Relaxed point defects in Y3ScO6 (Ia-3)

Each is one defect in a periodic cell, named by the atoms that it adds and removes. Nearby atoms may have rearranged, and its site needn't be the most stable one. Unless it was free, the lattice is the bulk crystal's, which may come from another functional.

Pd in place of one Sc atom (O96PdSc15Y48, charge -1), relaxed in r2SCAN:
160
Lattice="-10.4212 -10.4212 0 -10.4212 0 -10.4212 0 -10.4212 -10.4212" pbc="T T T"
O -11.745 -11.771 -19.893
O -14.664 -14.207 -19.512
O -16.969 -16.587 -19.425
Y -12.627 -10.432 -18.298
Y -13.4 -15.638 -18.23
Y -15.635 -13.026 -17.867
Y -10.412 -7.823 -17.916
O -14.296 -11.373 -17.071
O -9.079 -9.438 -17.079
O -16.966 -14.664 -17.03
O -11.396 -11.848 -16.972
O -16.572 -19.401 -16.938
O -14.67 -17.045 -16.948
O -11.836 -9.092 -16.651
O -19.435 -16.962 -16.604
O -14.219 -14.294 -16.589
Sc -10.413 -10.428 -15.672
Y -13.022 -17.869 -15.593
Sc -15.631 -15.627 -15.618
Y -18.242 -13.385 -15.608
Y -13.031 -12.643 -15.641
Y -7.822 -8.176 -15.638
O -14.264 -19.506 -14.703
O -17.064 -16.949 -14.666
O -11.842 -14.276 -14.673
O -9.005 -11.751 -14.699
O -14.211 -9.089 -14.68
O -11.377 -16.983 -14.313
O -16.598 -14.205 -14.283
O -14.676 -11.833 -14.302
O -9.469 -9.014 -14.321
O -11.384 -6.636 -14.316
O -14.303 -16.584 -14.198
O -19.518 -14.663 -14.197
O -9.082 -14.656 -14.219
O -11.748 -11.36 -14.237
O -6.563 -9.451 -14.215
Y -15.65 -18.237 -13.399
Y -10.422 -13.015 -13.413
Y -3.025 -10.406 -13.057
Y -17.873 -15.621 -13.007
Y -12.661 -15.599 -13.015
Y -13.388 -10.418 -13.032
Y -8.184 -10.429 -13.043
Y -12.658 -5.222 -13.035
Y -10.432 -18.169 -12.693
Y -5.208 -13.032 -12.665
Y -10.421 -7.831 -12.673
Y -15.646 -13.006 -12.639
O -12.083 -19.413 -12.293
O -9.091 -6.203 -11.853
O -9.067 -16.544 -11.816
O -14.307 -14.651 -11.835
O -11.389 -14.161 -11.754
O -9.462 -11.836 -11.762
O -16.978 -11.375 -11.806
O -6.549 -11.403 -11.85
O -11.748 -9.47 -11.833
O -14.646 -8.988 -11.762
O -6.174 -6.613 -11.756
O -11.389 -3.819 -11.755
O -4.387 -9.04 -11.745
O -19.866 -11.845 -11.647
O -17.045 -14.292 -11.357
O -6.621 -14.302 -11.385
O -3.788 -11.761 -11.375
O -14.203 -11.74 -11.397
O -9 -9.1 -11.397
O -11.847 -6.567 -11.411
O -11.822 -16.856 -11.331
Y -2.618 -8.168 -10.514
Y -7.839 -17.868 -10.413
Sc -10.42 -15.601 -10.423
Y -13.032 -13.378 -10.414
Y -7.82 -12.657 -10.427
Sc -15.624 -10.411 -10.414
Sc -10.421 -10.421 -10.422
Sc -5.217 -10.43 -10.428
Y -13.021 -8.184 -10.415
Y -7.81 -7.463 -10.428
Sc -10.423 -5.242 -10.419
Sc -5.21 -5.21 -10.42
Y -13.002 -2.973 -10.429
Pd -10.417 -0.001 -10.418
Y -18.221 -12.676 -10.321
O -17.054 -9.079 -9.464
O -14.221 -6.538 -9.458
O -3.796 -6.548 -9.482
O -9.024 -3.991 -9.517
O -8.996 -14.275 -9.434
O -11.841 -11.742 -9.445
O -6.637 -9.101 -9.445
O -0.971 -8.999 -9.188
O -9.454 -17.022 -9.087
O -14.668 -14.228 -9.084
O -6.194 -11.852 -9.081
O -16.445 -11.796 -9.097
O -11.379 -9.006 -9.081
O -9.453 -6.683 -9.087
O -11.751 -14.64 -8.99
O -9.093 -11.372 -9.01
O -3.862 -9.466 -9.032
O -14.292 -9.436 -8.991
O -6.536 -6.191 -9.006
O -11.776 -4.3 -9.026
O -8.729 -1.467 -8.509
Y -10.42 -13.01 -8.17
Y -15.633 -7.808 -8.178
Y -5.196 -7.834 -8.201
Y -10.411 -2.677 -8.146
Y -8.184 -15.618 -7.807
Y -17.811 -10.435 -7.78
Y -12.657 -10.412 -7.8
Y -7.453 -10.423 -7.81
Y -8.183 -5.243 -7.828
Y -2.969 -5.22 -7.833
Y -10.421 -7.828 -7.429
Y -5.192 -2.603 -7.44
O -14.276 -11.389 -6.624
O -9.093 -9.483 -6.605
O -4.245 -6.636 -6.557
O -11.76 -6.187 -6.624
O -1.323 -6.179 -6.644
O -6.54 -4.256 -6.645
O -9.458 -14.205 -6.526
O -11.372 -11.828 -6.521
O -6.167 -9.009 -6.539
O -9.472 -3.866 -6.527
O -6.631 -11.752 -6.162
O -9 -6.568 -6.169
O -3.778 -3.891 -6.175
O -11.838 -9.091 -6.143
O -6.571 -1.333 -6.13
Y -7.822 -2.971 -5.253
Y -13.018 -12.665 -5.202
Sc -10.428 -10.415 -5.169
Sc -5.21 -10.42 -5.21
Y -7.811 -8.199 -5.2
Y -2.6 -7.456 -5.234
Sc -10.421 -5.212 -5.21
Sc -5.212 -5.212 -5.223
Sc 0.001 -5.21 -5.21
Sc -5.208 0.001 -5.209
O -6.623 -6.547 -4.253
O -9.004 -11.75 -4.188
O -1.405 -3.879 -4.237
O -9.446 -8.995 -3.869
O -6.174 -3.794 -3.895
O -4.265 -1.439 -3.901
O -11.76 -11.403 -3.764
O -6.545 -9.469 -3.769
O -3.876 -6.176 -3.811
Y -5.207 -7.815 -2.974
Y -10.428 -13.019 -2.923
Y -7.443 -5.203 -2.613
Y -8.212 -10.41 -2.541
O -3.873 -4.252 -1.416
O -6.178 -6.633 -1.33
O -9.09 -9.071 -0.946
Sc -5.211 -5.209 0

Pd in place of one Sc atom (O96PdSc15Y48, charge +1), relaxed in r2SCAN:
160
Lattice="-10.4212 -10.4212 0 -10.4212 0 -10.4212 0 -10.4212 -10.4212" pbc="T T T"
O -11.776 -11.708 -19.952
O -14.664 -14.207 -19.517
O -16.972 -16.599 -19.428
Y -13.395 -15.626 -18.238
Y -12.654 -10.43 -18.227
Y -15.637 -13.03 -17.869
Y -10.399 -7.813 -17.867
O -14.296 -11.387 -17.058
O -16.599 -19.428 -16.972
O -14.67 -17.05 -16.97
O -16.97 -14.67 -17.05
O -11.391 -11.846 -16.985
O -9.09 -9.466 -17.047
O -19.428 -16.971 -16.599
O -14.221 -14.303 -16.597
O -11.844 -9.089 -16.634
Y -13.03 -17.869 -15.637
Sc -15.636 -15.636 -15.636
Y -18.238 -13.395 -15.626
Y -13.031 -12.666 -15.635
Sc -10.418 -10.426 -15.627
Y -7.815 -8.187 -15.626
O -14.207 -19.517 -14.664
O -17.05 -16.97 -14.669
O -11.839 -14.304 -14.671
O -9.011 -11.752 -14.674
O -14.212 -9.092 -14.673
O -11.387 -17.058 -14.296
O -16.596 -14.221 -14.303
O -14.671 -11.839 -14.304
O -9.467 -9.009 -14.303
O -11.381 -6.628 -14.303
O -14.303 -16.597 -14.221
O -19.517 -14.664 -14.207
O -9.092 -14.673 -14.212
O -11.754 -11.382 -14.227
O -6.54 -9.463 -14.215
Y -15.626 -18.238 -13.395
Y -10.423 -13.028 -13.395
Y -17.869 -15.637 -13.03
Y -12.666 -15.634 -13.031
Y -13.395 -10.423 -13.028
Y -8.188 -10.423 -13.024
Y -2.975 -10.444 -13.03
Y -12.656 -5.216 -13.028
Y -10.43 -18.227 -12.655
Y -15.635 -13.031 -12.666
Y -5.217 -13.028 -12.655
Y -10.42 -7.818 -12.655
O -11.708 -19.952 -11.776
O -9.089 -16.634 -11.844
O -14.304 -14.671 -11.839
O -11.382 -14.227 -11.754
O -9.462 -11.839 -11.753
O -16.985 -11.39 -11.846
O -6.54 -11.376 -11.834
O -11.753 -9.461 -11.839
O -14.674 -9.011 -11.752
O -4.209 -8.999 -11.754
O -6.17 -6.631 -11.751
O -9.09 -6.169 -11.832
O -11.377 -3.796 -11.752
O -19.952 -11.777 -11.708
O -11.846 -16.985 -11.391
O -17.058 -14.296 -11.387
O -6.628 -14.303 -11.38
O -14.228 -11.754 -11.382
O -3.796 -11.752 -11.377
O -9.004 -9.09 -11.381
O -11.834 -6.54 -11.376
Y -7.814 -17.868 -10.4
Sc -10.426 -15.627 -10.418
Y -13.028 -13.395 -10.423
Y -18.227 -12.654 -10.43
Y -7.819 -12.655 -10.42
Sc -15.627 -10.418 -10.426
Sc -10.421 -10.421 -10.421
Sc -5.216 -10.425 -10.417
Y -13.024 -8.188 -10.422
Y -2.615 -8.189 -10.413
Y -7.815 -7.448 -10.42
Sc -10.417 -5.216 -10.425
Sc -5.211 -5.211 -10.421
Y -13.029 -2.975 -10.443
O -9.009 -14.303 -9.467
O -11.839 -11.753 -9.461
O -17.047 -9.09 -9.466
O -6.616 -9.089 -9.461
O -14.215 -6.54 -9.463
O -3.785 -6.547 -9.456
O -8.997 -3.858 -9.452
O -9.466 -17.047 -9.09
O -14.673 -14.212 -9.092
O -16.634 -11.844 -9.089
O -6.169 -11.832 -9.09
O -0.89 -9.066 -9.135
O -11.381 -9.004 -9.09
O -9.461 -6.615 -9.089
O -9.135 -0.891 -9.067
O -11.753 -14.674 -9.011
O -9.09 -11.381 -9.004
O -14.303 -9.467 -9.009
O -3.858 -9.453 -8.997
O -6.538 -6.172 -9.003
O -11.754 -4.208 -8.999
Y -10.422 -13.024 -8.188
Y -15.626 -7.814 -8.188
Y -5.208 -7.812 -8.177
Y -10.413 -2.615 -8.188
Y -8.187 -15.626 -7.815
Y -17.868 -10.399 -7.813
Y -12.655 -10.42 -7.819
Y -7.448 -10.419 -7.815
Y -8.177 -5.209 -7.812
Y -2.974 -5.206 -7.813
Y -10.42 -7.815 -7.448
Y -5.217 -2.605 -7.447
O -14.303 -11.38 -6.628
O -9.089 -9.461 -6.615
O -11.751 -6.169 -6.631
O -1.326 -6.178 -6.636
O -6.54 -4.247 -6.622
O -9.463 -14.215 -6.54
O -11.376 -11.834 -6.54
O -6.172 -9.003 -6.538
O -4.247 -6.622 -6.54
O -9.456 -3.785 -6.547
O -6.631 -11.751 -6.17
O -11.832 -9.09 -6.169
O -9.004 -6.539 -6.172
O -3.793 -3.873 -6.173
O -6.636 -1.326 -6.178
Y -13.028 -12.656 -5.217
Sc -10.425 -10.417 -5.216
Sc -5.211 -10.421 -5.211
Y -7.812 -8.176 -5.208
Y -2.605 -7.447 -5.217
Sc -10.421 -5.211 -5.211
Sc -5.207 -5.207 -5.206
Sc 0 -5.211 -5.211
Y -7.813 -2.974 -5.206
Sc -5.211 0 -5.211
O -8.999 -11.754 -4.209
O -6.622 -6.54 -4.246
O -1.415 -3.871 -4.244
O -9.452 -8.997 -3.858
O -6.173 -3.793 -3.873
O -4.244 -1.415 -3.871
O -11.752 -11.377 -3.796
O -6.547 -9.456 -3.785
O -3.873 -6.173 -3.793
Y -10.444 -13.029 -2.975
Y -5.206 -7.813 -2.973
Y -8.189 -10.413 -2.615
Y -7.447 -5.217 -2.605
O -3.872 -4.244 -1.415
O -6.179 -6.636 -1.325
O -9.067 -9.135 -0.891
Sc -5.211 -5.211 0
Pd -0.001 0 0

Pd in place of one Sc atom (O96PdSc15Y48, charge -2, atomic moments summing to 1 μB), relaxed in r2SCAN:
160
Lattice="-10.4212 -10.4212 0 -10.4212 0 -10.4212 0 -10.4212 -10.4212" pbc="T T T"
O -11.923 -11.854 -19.748
O -14.68 -14.222 -19.506
O -16.951 -16.575 -19.414
Y -12.653 -10.408 -18.276
Y -13.402 -15.643 -18.232
Y -15.625 -13.023 -17.865
Y -10.427 -7.815 -17.897
O -9.077 -9.435 -17.065
O -16.955 -14.666 -17.032
O -14.305 -11.37 -17.047
O -16.571 -19.401 -16.936
O -14.666 -17.046 -16.94
O -11.378 -11.83 -16.933
O -19.423 -16.949 -16.589
O -14.208 -14.292 -16.587
O -11.82 -9.087 -16.576
Sc -10.417 -10.419 -15.66
Y -13.013 -17.873 -15.59
Sc -15.623 -15.624 -15.617
Y -18.241 -13.393 -15.62
Y -13.023 -12.637 -15.634
Y -7.819 -8.172 -15.636
O -14.26 -19.509 -14.704
O -17.053 -16.946 -14.666
O -11.839 -14.277 -14.667
O -8.996 -11.752 -14.684
O -14.216 -9.085 -14.678
O -11.363 -16.988 -14.311
O -16.592 -14.202 -14.283
O -14.67 -11.83 -14.295
O -9.453 -9.003 -14.309
O -11.386 -6.636 -14.309
O -14.295 -16.586 -14.195
O -19.511 -14.679 -14.214
O -9.081 -14.658 -14.223
O -11.747 -11.367 -14.211
O -6.56 -9.454 -14.215
Y -15.647 -18.24 -13.399
Y -10.415 -13.015 -13.406
Y -3.013 -10.412 -13.052
Y -17.871 -15.616 -13.01
Y -12.647 -15.609 -13.01
Y -13.389 -10.41 -13.03
Y -8.185 -10.429 -13.038
Y -12.665 -5.219 -13.035
Y -10.399 -18.192 -12.688
Y -5.211 -13.037 -12.668
Y -10.422 -7.827 -12.672
Y -15.636 -13.005 -12.638
O -12.067 -19.422 -12.278
O -6.557 -11.413 -11.856
O -9.089 -6.202 -11.861
O -9.07 -16.503 -11.807
O -14.298 -14.655 -11.832
O -19.727 -11.981 -11.781
O -9.462 -11.837 -11.755
O -16.931 -11.363 -11.804
O -11.746 -9.468 -11.834
O -4.392 -9.052 -11.752
O -14.647 -8.98 -11.763
O -6.176 -6.615 -11.757
O -11.401 -3.816 -11.762
O -11.384 -14.163 -11.75
O -17.03 -14.301 -11.359
O -6.627 -14.299 -11.386
O -3.8 -11.769 -11.391
O -14.187 -11.741 -11.394
O -9.004 -9.1 -11.393
O -11.854 -6.568 -11.419
O -11.809 -16.857 -11.329
Y -2.612 -8.162 -10.496
Y -7.821 -17.861 -10.425
Sc -10.411 -15.61 -10.416
Y -13.026 -13.382 -10.412
Y -7.819 -12.66 -10.422
Sc -15.624 -10.409 -10.412
Sc -10.421 -10.422 -10.422
Sc -5.218 -10.433 -10.431
Y -13.023 -8.182 -10.421
Y -7.817 -7.462 -10.432
Sc -10.432 -5.234 -10.428
Sc -5.21 -5.211 -10.421
Y -13.021 -2.982 -10.418
Pd -10.419 -0.003 -10.422
Y -18.229 -12.682 -10.344
O -17.042 -9.074 -9.451
O -14.215 -6.544 -9.458
O -3.812 -6.542 -9.483
O -9.035 -3.988 -9.516
O -8.989 -14.275 -9.425
O -11.839 -11.744 -9.45
O -6.654 -9.102 -9.449
O -9.442 -17.027 -9.081
O -14.667 -14.228 -9.085
O -6.195 -11.863 -9.08
O -16.446 -11.79 -9.091
O -11.38 -9.006 -9.089
O -1.115 -8.864 -9.059
O -9.458 -6.681 -9.093
O -11.754 -14.642 -8.983
O -9.096 -11.375 -9.009
O -3.911 -9.481 -9.038
O -14.285 -9.43 -8.987
O -6.545 -6.189 -9.011
O -11.773 -4.341 -9.036
O -8.764 -1.436 -8.549
Y -10.42 -13.016 -8.172
Y -15.631 -7.806 -8.175
Y -5.206 -7.838 -8.205
Y -10.444 -2.653 -8.154
Y -8.177 -15.624 -7.808
Y -17.827 -10.43 -7.789
Y -12.657 -10.414 -7.806
Y -7.453 -10.433 -7.813
Y -8.196 -5.235 -7.834
Y -2.971 -5.227 -7.832
Y -10.427 -7.829 -7.437
Y -5.195 -2.603 -7.443
O -14.281 -11.389 -6.627
O -9.095 -9.477 -6.632
O -4.251 -6.641 -6.559
O -11.762 -6.186 -6.62
O -1.331 -6.164 -6.628
O -6.548 -4.257 -6.648
O -9.456 -14.207 -6.534
O -11.389 -11.841 -6.535
O -6.172 -9.013 -6.548
O -9.481 -3.858 -6.531
O -6.626 -11.758 -6.165
O -11.847 -9.091 -6.159
O -9.004 -6.567 -6.176
O -3.789 -3.897 -6.176
O -6.58 -1.333 -6.136
Y -7.83 -2.97 -5.255
Y -13.022 -12.671 -5.206
Sc -10.425 -10.425 -5.183
Sc -5.211 -10.422 -5.211
Y -7.819 -8.207 -5.209
Y -2.601 -7.451 -5.223
Sc -10.421 -5.212 -5.211
Sc -5.219 -5.219 -5.225
Sc 0 -5.211 -5.211
Sc -5.21 0 -5.21
O -9.022 -11.757 -4.266
O -6.635 -6.551 -4.256
O -1.418 -3.894 -4.253
O -9.464 -9.014 -3.91
O -6.177 -3.796 -3.903
O -4.269 -1.441 -3.905
O -11.764 -11.408 -3.778
O -6.537 -9.474 -3.796
O -3.887 -6.177 -3.81
Y -5.218 -7.82 -2.977
Y -10.415 -13.028 -2.945
Y -8.189 -10.436 -2.566
Y -7.44 -5.2 -2.612
O -3.891 -4.268 -1.429
O -6.162 -6.621 -1.337
O -8.917 -8.99 -1.095
Sc -5.211 -5.211 -0.001

Pd in place of one Sc atom (O96PdSc15Y48, atomic moments summing to 0.9 μB), relaxed in r2SCAN:
160
Lattice="-10.4212 -10.4212 0 -10.4212 0 -10.4212 0 -10.4212 -10.4212" pbc="T T T"
O -11.784 -11.737 -19.918
O -14.666 -14.205 -19.516
O -16.97 -16.593 -19.425
Y -12.643 -10.43 -18.258
Y -13.397 -15.627 -18.238
Y -15.635 -13.025 -17.869
Y -10.406 -7.816 -17.885
O -14.297 -11.376 -17.063
O -9.086 -9.447 -17.054
O -16.582 -19.414 -16.952
O -14.673 -17.042 -16.963
O -16.968 -14.665 -17.043
O -11.393 -11.843 -16.976
O -19.43 -16.964 -16.601
O -14.22 -14.297 -16.594
O -11.839 -9.09 -16.635
Sc -10.417 -10.423 -15.65
Y -13.032 -17.864 -15.63
Sc -15.635 -15.629 -15.629
Y -18.241 -13.389 -15.619
Y -13.03 -12.653 -15.64
Y -7.816 -8.181 -15.631
O -14.229 -19.508 -14.678
O -17.057 -16.956 -14.669
O -11.838 -14.29 -14.677
O -9.005 -11.752 -14.682
O -14.212 -9.091 -14.675
O -11.39 -17.03 -14.304
O -16.598 -14.211 -14.296
O -14.673 -11.838 -14.303
O -9.465 -9.009 -14.308
O -11.383 -6.631 -14.307
O -14.306 -16.589 -14.212
O -19.518 -14.664 -14.205
O -9.09 -14.671 -14.21
O -11.752 -11.373 -14.228
O -6.55 -9.46 -14.216
Y -15.644 -18.235 -13.398
Y -10.422 -13.02 -13.402
Y -17.872 -15.627 -13.02
Y -12.665 -15.612 -13.028
Y -13.393 -10.422 -13.03
Y -8.187 -10.425 -13.031
Y -2.992 -10.421 -13.036
Y -12.656 -5.22 -13.028
Y -10.437 -18.211 -12.666
Y -15.642 -13.019 -12.654
Y -5.211 -13.03 -12.658
Y -10.421 -7.822 -12.661
O -11.84 -19.752 -11.968
O -9.081 -16.592 -11.826
O -14.307 -14.661 -11.837
O -11.384 -14.196 -11.754
O -9.462 -11.837 -11.755
O -16.979 -11.379 -11.829
O -6.544 -11.388 -11.84
O -11.752 -9.463 -11.837
O -14.664 -9.004 -11.755
O -4.289 -9.01 -11.75
O -6.174 -6.621 -11.752
O -9.09 -6.181 -11.839
O -11.381 -3.807 -11.753
O -19.909 -11.812 -11.7
O -11.844 -16.925 -11.373
O -17.049 -14.298 -11.377
O -6.625 -14.303 -11.381
O -3.795 -11.756 -11.375
O -14.218 -11.749 -11.388
O -9.003 -9.093 -11.385
O -11.837 -6.549 -11.385
Y -2.614 -8.185 -10.454
Y -7.826 -17.869 -10.406
Sc -10.425 -15.617 -10.425
Y -13.03 -13.389 -10.419
Y -18.229 -12.657 -10.388
Y -7.818 -12.657 -10.422
Sc -15.627 -10.417 -10.42
Sc -10.421 -10.421 -10.421
Sc -5.216 -10.426 -10.421
Y -13.025 -8.186 -10.419
Y -7.812 -7.454 -10.422
Sc -10.418 -5.225 -10.417
Sc -5.211 -5.211 -10.421
Y -13.016 -2.973 -10.436
O -9.005 -14.293 -9.456
O -11.839 -11.749 -9.456
O -17.048 -9.087 -9.466
O -6.625 -9.094 -9.454
O -14.217 -6.539 -9.461
O -3.793 -6.544 -9.465
O -8.998 -3.917 -9.468
O -9.462 -17.035 -9.089
O -14.668 -14.221 -9.089
O -16.554 -11.832 -9.092
O -6.178 -11.839 -9.087
O -11.381 -9.005 -9.087
O -0.933 -9.03 -9.142
O -9.458 -6.647 -9.088
O -11.752 -14.661 -9.003
O -9.09 -11.38 -9.005
O -14.298 -9.454 -9.001
O -3.864 -9.464 -9.012
O -6.535 -6.181 -9.004
O -11.761 -4.251 -9.016
O -9.002 -1.091 -8.873
Y -10.422 -13.021 -8.18
Y -15.632 -7.813 -8.183
Y -5.201 -7.823 -8.188
Y -10.406 -2.632 -8.176
Y -8.186 -15.623 -7.814
Y -17.85 -10.421 -7.806
Y -12.656 -10.417 -7.811
Y -7.45 -10.421 -7.812
Y -8.178 -5.231 -7.814
Y -2.97 -5.215 -7.822
Y -10.421 -7.822 -7.439
Y -5.199 -2.607 -7.444
O -14.293 -11.383 -6.626
O -9.091 -9.469 -6.613
O -11.753 -6.172 -6.631
O -1.325 -6.178 -6.636
O -6.537 -4.253 -6.63
O -9.46 -14.211 -6.534
O -11.377 -11.834 -6.534
O -6.17 -9.005 -6.539
O -4.245 -6.631 -6.546
O -9.452 -3.813 -6.537
O -6.63 -11.752 -6.166
O -11.837 -9.09 -6.159
O -9.005 -6.552 -6.165
O -3.785 -3.886 -6.173
O -6.613 -1.334 -6.164
Y -13.026 -12.661 -5.21
Sc -10.425 -10.42 -5.192
Sc -5.211 -10.421 -5.21
Y -7.813 -8.19 -5.202
Y -2.601 -7.453 -5.222
Sc -10.421 -5.211 -5.21
Sc -5.208 -5.214 -5.213
Sc 0 -5.211 -5.21
Y -7.811 -2.979 -5.212
Sc -5.211 0 -5.21
O -9.004 -11.752 -4.207
O -6.622 -6.546 -4.248
O -1.412 -3.878 -4.24
O -9.45 -9 -3.866
O -6.169 -3.801 -3.878
O -4.26 -1.428 -3.89
O -11.757 -11.396 -3.788
O -6.545 -9.466 -3.779
O -3.874 -6.177 -3.799
Y -10.436 -13.026 -2.957
Y -5.207 -7.818 -2.973
Y -8.199 -10.412 -2.583
Y -7.445 -5.215 -2.603
O -3.872 -4.249 -1.416
O -6.177 -6.637 -1.326
O -9.058 -9.106 -0.923
Sc -5.211 -5.211 0
Pd 0 0 0.001

Mg in place of one Sc atom (MgO48Sc7Y24, charge -1), loosely relaxed in r2SCAN:
80
Lattice="0 0 -10.4212 0 10.4212 0 10.4212 0 0" pbc="T T T"
Mg 10.419 0.009 -10.411
Y 7.84 2.222 -10.419
Y 7.824 7.459 -10.42
O 3.79 1.335 -9.457
O 6.625 3.879 -9.464
O 1.414 6.535 -9.469
O 8.972 9.065 -9.427
O 9.43 1.444 -9.07
O 0.965 3.794 -9.091
O 6.172 6.627 -9.089
O 4.263 9.01 -9.092
O 6.532 0.956 -9.009
O 3.88 4.251 -9.003
O 9.089 6.159 -9.011
O 1.352 9.432 -8.98
Y 5.211 2.599 -8.194
Y 0.004 7.841 -8.203
Y 8.198 -0.001 -7.842
Y 2.228 5.215 -7.826
Y 7.45 5.206 -7.825
Y 2.962 10.415 -7.83
Y 10.413 2.595 -7.461
Y 5.209 7.824 -7.452
O 1.332 0.967 -6.632
O 9.087 4.249 -6.626
O 3.879 6.172 -6.63
O 6.542 9.461 -6.628
O 4.248 1.422 -6.541
O 6.171 3.794 -6.543
O 0.957 6.626 -6.546
O 9.464 9.007 -6.536
O 9.008 1.332 -6.16
O 1.418 3.884 -6.174
O 6.626 6.542 -6.176
O 3.794 9.089 -6.174
Sc 0.001 -0.001 -5.213
Sc 5.209 0.001 -5.215
Y 2.595 2.232 -5.211
Y 7.822 2.971 -5.21
Sc 0 5.212 -5.213
Sc 5.209 5.211 -5.213
Y 2.596 7.45 -5.22
Y 7.822 8.19 -5.213
O 3.792 3.88 -4.252
O 8.999 6.537 -4.255
O 1.411 9.091 -4.27
O 6.622 1.335 -4.25
O 0.953 1.416 -3.891
O 9.46 3.796 -3.88
O 4.246 6.629 -3.882
O 6.168 9.003 -3.887
O 3.876 0.959 -3.8
O 6.539 4.248 -3.795
O 1.333 6.172 -3.8
O 9.087 9.456 -3.796
Y 5.203 2.598 -2.971
Y 0.005 7.826 -2.967
Y 2.216 0.004 -2.581
Y 7.459 0.006 -2.597
Y 2.969 5.212 -2.6
Y 8.189 5.212 -2.6
Y 10.417 2.58 -2.222
Y 5.211 7.825 -2.233
O 9.064 0.994 -1.447
O 1.328 4.266 -1.415
O 6.536 6.171 -1.422
O 1.001 8.965 -1.363
O 3.888 9.468 -1.417
O 6.156 1.412 -1.332
O 4.248 3.798 -1.334
O 9.454 6.629 -1.334
O 1.444 1.354 -0.993
O 9.005 3.889 -0.958
O 3.796 6.544 -0.963
O 6.627 9.091 -0.967
Sc 5.206 0.001 -0.002
Y 2.593 2.963 -0.011
Sc 5.21 5.212 0
Sc 10.419 5.211 -0.001
Y 2.58 8.201 -0.005

Mg in place of one Sc atom (MgO48Sc7Y24, charge +1), loosely relaxed in r2SCAN:
80
Lattice="0 0 -10.4212 0 10.4212 0 10.4212 0 0" pbc="T T T"
Y 7.795 7.48 -10.407
Y 2.844 8.012 -10.37
O 1.226 9.478 -9.598
O 3.788 1.33 -9.473
O 6.621 3.889 -9.467
O 1.454 6.56 -9.419
O 8.918 9.097 -9.385
O 9.363 1.499 -9.068
O 0.958 3.804 -9.087
O 6.142 6.627 -9.092
O 6.511 0.96 -9.028
O 3.881 4.265 -9.015
O 9.09 6.188 -8.993
O 4.248 8.992 -9.039
Y 10.376 7.803 -8.252
Y 5.206 2.624 -8.202
Y 3.036 0.035 -7.824
Y 8.169 0.019 -7.814
Y 2.237 5.206 -7.795
Y 7.445 5.208 -7.819
Y 10.403 2.6 -7.463
Y 5.222 7.8 -7.408
O 1.326 0.869 -6.708
O 4.229 1.391 -6.58
O 6.171 3.785 -6.55
O 9.085 4.243 -6.637
O 3.875 6.176 -6.613
O 0.949 6.651 -6.551
O 6.536 9.466 -6.614
O 9.505 9.009 -6.544
O 1.405 3.858 -6.169
O 6.647 6.535 -6.162
O 3.766 9.097 -6.172
O 9.041 1.316 -6.115
Sc 10.408 0.003 -5.19
Y 2.591 2.213 -5.227
Y 7.818 2.972 -5.209
Sc 0.004 5.195 -5.237
Sc 5.208 5.197 -5.222
Y 2.591 7.459 -5.189
Y 7.838 8.191 -5.229
Sc 5.222 10.4 -5.202
O 6.611 1.322 -4.266
O 3.792 3.848 -4.284
O 9.027 6.566 -4.23
O 1.464 9.046 -4.007
O 0.973 1.402 -3.91
O 9.456 3.817 -3.899
O 4.243 6.604 -3.901
O 6.181 9.004 -3.908
O 3.862 0.953 -3.783
O 6.543 4.246 -3.795
O 1.317 6.148 -3.806
O 9.109 9.43 -3.774
Y 5.207 2.601 -2.989
Y 10.385 7.742 -2.983
Y 7.454 0.011 -2.613
Y 2.976 5.17 -2.643
Y 8.179 5.209 -2.6
Y 2.291 0.062 -2.527
Y 10.419 2.624 -2.266
Y 5.246 7.791 -2.295
O 9.038 1.046 -1.472
O 1.323 4.3 -1.409
O 6.562 6.174 -1.423
O 3.877 9.377 -1.413
O 6.132 1.398 -1.34
O 4.247 3.768 -1.347
O 9.478 6.665 -1.312
O 1.409 1.409 -1.025
O 9.013 3.915 -0.958
O 3.852 6.469 -1.025
O 6.619 9.095 -0.989
O 0.998 9.101 -0.67
Sc 5.24 0.024 -0.022
Mg 10.197 0.262 -0.013
Y 7.788 2.271 -0.022
Y 2.589 2.979 -0.014
Sc 0.009 5.194 -0.005
Sc 5.238 5.172 -0.02
